Relaxed crystal structures

AlTi4Se4S4 (F-43m), relaxed in r2SCAN:
{"group": "F-43m", "cell": {"a": 10.361}, "sites": [["Al", "4a", 0, 0, 0], ["Ti", "16e", 0.3924, 0.3924, 0.3924], ["Se", "16e", 0.1329, 0.1329, 0.1329], ["S", "16e", 0.6208, 0.6208, 0.6208]]}

Cu2MnI4 (I-42m), relaxed in r2SCAN:
{"group": "I-42m", "cell": {"a": 6.089, "c": 12.161}, "sites": [["Cu", "4d", 0, 0.5, 0.25], ["Mn", "2a", 0, 0, 0], ["I", "8i", 0.2417, 0.2417, 0.3724]]}

AgNiCo3O8 (R-3m), relaxed in r2SCAN:
{"group": "R-3m", "cell": {"a": 5.585, "c": 16.526}, "sites": [["Ag", "3a", 0, 0, 0], ["Ni", "3b", 0, 0, 0.5], ["Co", "9d", 0.5, 0, 0.5], ["O", "6c", 0, 0, 0.2216], ["O", "18h", 0.166, 0.834, 0.1083]]}
